Relaxed structures from a DFT study of the aqueous cleavage of the Ge-O bond of Ge(GeH3)3-OH (a cluster model of germanium) by HCl; 3 further explicit waters, its parts already together

They can include metastable forms and fragments. Learned potentials proposed many of the starting structures.

The reactants' complex (1 Cl, 4 Ge, 17 H and 4 O atoms, singlet), relaxed in B3LYP-D4 in a continuum of water:
26
pbc="F F F"
Ge -2.359 1.38 1.992
Ge -0.95 1.038 0.027
Ge -0.343 2.99 -1.306
Ge -1.464 -0.975 -1.265
O 0.747 0.653 0.878
Cl 1.655 -3.822 1.076
O 0.546 -1.332 2.483
O 2.56 0.285 -0.878
O 2.192 -2.293 -1.57
H -3.791 1.695 1.526
H -2.36 0.091 2.836
H -1.813 2.549 2.831
H -1.561 3.413 -2.147
H 0.823 2.609 -2.239
H 0.086 4.149 -0.388
H -1.3 -2.221 -0.376
H -0.531 -1.085 -2.486
H -2.923 -0.88 -1.751
H 0.699 -0.153 1.514
H 2.005 -2.793 -0.734
H 0.867 -2.164 2.041
H -0.404 -1.468 2.632
H 2.305 0.838 -1.635
H 1.504 0.495 0.196
H 2.441 -0.657 -1.183
H 1.366 -2.343 -2.076

The products' complex (1 Cl, 4 Ge, 17 H and 4 O atoms, singlet), relaxed in B3LYP-D4 in a continuum of water:
26
pbc="F F F"
Ge 0.354 -2.755 -1.092
Ge 1.443 -0.574 -1.275
Ge 3.227 -0.089 0.322
Ge -0.058 1.291 -1.788
O -2.562 -1.004 0.894
Cl 2.605 -0.773 -3.257
O 0.089 -0.414 1.194
O -3.103 1.664 1.314
O -0.447 2.168 1.846
H 0.573 -3.346 0.314
H -1.16 -2.603 -1.341
H 0.937 -3.723 -2.143
H 3.287 -1.193 1.397
H 4.587 -0.016 -0.402
H 2.95 1.262 1.011
H -0.112 1.489 -3.316
H 0.459 2.59 -1.137
H -1.478 1.002 -1.269
H -1.584 -0.892 0.989
H -2.683 -1.341 -0.007
H -0.005 0.53 1.484
H 0.562 -0.866 1.909
H -3.384 2.082 0.485
H -3 0.705 1.094
H -0.086 2.719 1.134
H -1.412 2.088 1.64

An intermediate (1 Cl, 4 Ge, 17 H and 4 O atoms, singlet), relaxed in B3LYP-D4 in a continuum of water:
26
pbc="F F F"
Ge -0.46 2.346 -2.265
Ge -1.124 0.182 -1.361
Ge 0.436 -1.692 -1.464
Ge -3.158 -0.036 -0.034
O -0.082 0.909 0.698
Cl -2.241 -0.492 -3.411
O 2.782 -0.956 2.218
O 0.004 -1.347 2.32
O 2.636 1.107 0.402
H 0.401 2.116 -3.523
H 0.343 3.179 -1.248
H -1.725 3.129 -2.673
H 1.467 -1.681 -0.323
H -0.372 -3.005 -1.398
H 1.178 -1.644 -2.815
H -4.243 0.889 -0.621
H -2.933 0.328 1.447
H -3.655 -1.493 -0.125
H -0.115 0.146 1.317
H 2.799 0.405 1.08
H 3.105 -0.722 3.101
H 1.822 -1.14 2.337
H -0.461 -1.37 3.171
H -0.301 -2.135 1.843
H 3.013 1.916 0.778
H 0.884 1.061 0.549

A reactant or product on its own (1 Cl, 4 Ge and 9 H atoms, singlet), relaxed in B3LYP-D4 in a continuum of water:
14
pbc="F F F"
Cl 1.5 -2.183 0.423
Ge 0.231 -0.338 0.066
Ge -1.739 -1.202 -1.093
Ge 1.666 1.092 -1.3
Ge -0.205 0.513 2.315
H -2.462 -2.225 -0.196
H -1.309 -1.887 -2.404
H -2.692 -0.034 -1.411
H 2.953 1.429 -0.523
H 2.035 0.36 -2.605
H 0.913 2.393 -1.637
H 1.13 0.842 3.012
H -1.061 1.79 2.216
H -0.96 -0.55 3.136
